Relaxed crystal structures

S (C2/c), relaxed in HSE06+D3:
{"group": "C2/c", "cell": {"a": 19.047, "b": 9.37, "c": 8.707, "beta": 100.94}, "sites": [["S", "8f", 0.0502, 0.02, 0.316], ["S", "8f", 0.0501, 0.3903, 0.816], ["S", "8f", 0.0515, 0.1865, 0.4712], ["S", "8f", 0.1033, 0.4406, 0.2404], ["S", "8f", 0.1324, 0.3173, 0.4353], ["S", "8f", 0.2022, 0.1682, 0.1505], ["S", "8f", 0.2121, 0.1975, 0.7899], ["S", "8f", 0.2278, 0.0517, 0.9693]]}

SrLu2S4 (Pnma), relaxed in HSE06+D3:
{"group": "Pnma", "cell": {"a": 11.703, "b": 3.869, "c": 13.947}, "sites": [["Sr", "4c", 0.2415, 0.25, 0.1635], ["Lu", "4c", 0.066, 0.25, 0.3904], ["Lu", "4c", 0.0811, 0.25, 0.9003], ["S", "4c", 0.0876, 0.25, 0.578], ["S", "4c", 0.2931, 0.25, 0.8294], ["S", "4c", 0.3703, 0.25, 0.5273], ["S", "4c", 0.4763, 0.25, 0.2838]]}

Ba5In4Te4S7 (Imm2), relaxed in HSE06+D3:
{"group": "Imm2", "cell": {"a": 4.337, "b": 38.445, "c": 7.241}, "sites": [["Ba", "2a", 0, 0, 0], ["Ba", "4d", 0, 0.1135, 0.1488], ["Ba", "4d", 0, 0.1848, 0.6483], ["In", "4d", 0, 0.3015, 0.6273], ["In", "4d", 0, 0.4453, 0.0086], ["Te", "4d", 0, 0.0901, 0.6538], ["Te", "4d", 0, 0.2416, 0.0563], ["S", "2b", 0, 0.5, 0.1832], ["S", "4d", 0, 0.3418, 0.8823], ["S", "4d", 0, 0.3476, 0.3945], ["S", "4d", 0, 0.4475, 0.6712]]}

K3DyAs2S8 (C2/c), relaxed in HSE06+D3:
{"group": "C2/c", "cell": {"a": 10.156, "b": 18.205, "c": 8.623, "beta": 116.51}, "sites": [["K", "4a", 0, 0, 0], ["K", "4e", 0, 0.2334, 0.25], ["K", "4e", 0, 0.4941, 0.25], ["Dy", "4e", 0, 0.7436, 0.25], ["As", "8f", 0.2187, 0.3784, 0.1024], ["S", "8f", 0.0151, 0.3561, 0.5203], ["S", "8f", 0.1807, 0.1756, 0.6485], ["S", "8f", 0.2, 0.1727, 0.0646], ["S", "8f", 0.2461, 0.0065, 0.8736]]}

La3AgSnS7 (P63), relaxed in HSE06+D3:
{"group": "P6_3", "cell": {"a": 10.264, "c": 5.93}, "sites": [["Ag", "2a", 0, 0, 0], ["La", "6c", 0.1341, 0.3596, 0.0935], ["Sn", "2b", "1/3", "2/3", 0.6697], ["S", "2b", "1/3", "2/3", 0.2765], ["S", "6c", 0.091, 0.575, 0.8363], ["S", "6c", 0.1032, 0.2698, 0.5696]]}

Na2In2GeS6 (Cc), relaxed in HSE06+D3:
{"group": "Cc", "cell": {"a": 12.124, "b": 7.581, "c": 12.157, "beta": 109.47}, "sites": [["Na", "4a", 0, 0.0781, 0], ["Na", "4a", 0.2183, 0.3183, 0.6573], ["In", "4a", 0.0339, 0.4201, 0.3083], ["In", "4a", 0.3469, 0.072, 0.0008], ["Ge", "4a", 0.2877, 0.2262, 0.2503], ["S", "4a", 0.0154, 0.2733, 0.4788], ["S", "4a", 0.2101, 0.0088, 0.8007], ["S", "4a", 0.2121, 0.2642, 0.0606], ["S", "4a", 0.2457, 0.4579, 0.3401], ["S", "4a", 0.4107, 0.1951, 0.6195], ["S", "4a", 0.4789, 0.2366, 0.2966]]}

Na2In2GeS6 (Cc), relaxed in r2SCAN:
{"group": "Cc", "cell": {"a": 12.165, "b": 7.927, "c": 12.397, "beta": 108.68}, "sites": [["Na", "4a", 0, 0.0731, 0], ["Na", "4a", 0.2216, 0.2906, 0.6759], ["In", "4a", 0.0438, 0.4167, 0.3163], ["In", "4a", 0.3612, 0.0583, 0.0122], ["Ge", "4a", 0.297, 0.2205, 0.2566], ["S", "4a", 0.0236, 0.2782, 0.4859], ["S", "4a", 0.2209, -0.0021, 0.8177], ["S", "4a", 0.2224, 0.2394, 0.0699], ["S", "4a", 0.2542, 0.4528, 0.3369], ["S", "4a", 0.4219, 0.1971, 0.631], ["S", "4a", 0.4888, 0.2226, 0.3074]]}

CuPt2S4 (P2/m), relaxed in HSE06+D3:
{"group": "P2/m", "cell": {"a": 6.143, "b": 6.852, "c": 6.34, "beta": 115.56}, "sites": [["Cu", "2m", 0.1631, 0, 0.3579], ["Pt", "1b", 0, 0.5, 0], ["Pt", "1h", 0.5, 0.5, 0.5], ["Pt", "2j", 0.5, 0.249, 0], ["S", "2m", 0.2493, 0, 0.7578], ["S", "2n", 0.2328, 0.5, 0.7802], ["S", "4o", 0.2846, 0.2677, 0.2287]]}

Li9NS3 (Pm-3m), relaxed in HSE06+D3:
{"group": "Pm-3m", "cell": {"a": 5.315}, "sites": [["Li", "1a", 0, 0, 0], ["Li", "8g", 0.2827, 0.2827, 0.2827], ["N", "1b", 0.5, 0.5, 0.5], ["S", "3d", 0.5, 0, 0]]}

Li2S (Fm-3m), relaxed in HSE06+D3:
{"group": "Fm-3m", "cell": {"a": 5.527}, "sites": [["S", "4a", 0, 0, 0], ["Li", "8c", 0.25, 0.25, 0.25]]}

LuCuS2 (P3m1), relaxed in HSE06+D3:
{"group": "P3m1", "cell": {"a": 3.809, "c": 6.036}, "sites": [["Lu", "1a", 0, 0, 0], ["Cu", "1b", "1/3", "2/3", 0.3958], ["S", "1b", "1/3", "2/3", 0.7701], ["S", "1c", "2/3", "1/3", 0.2653]]}
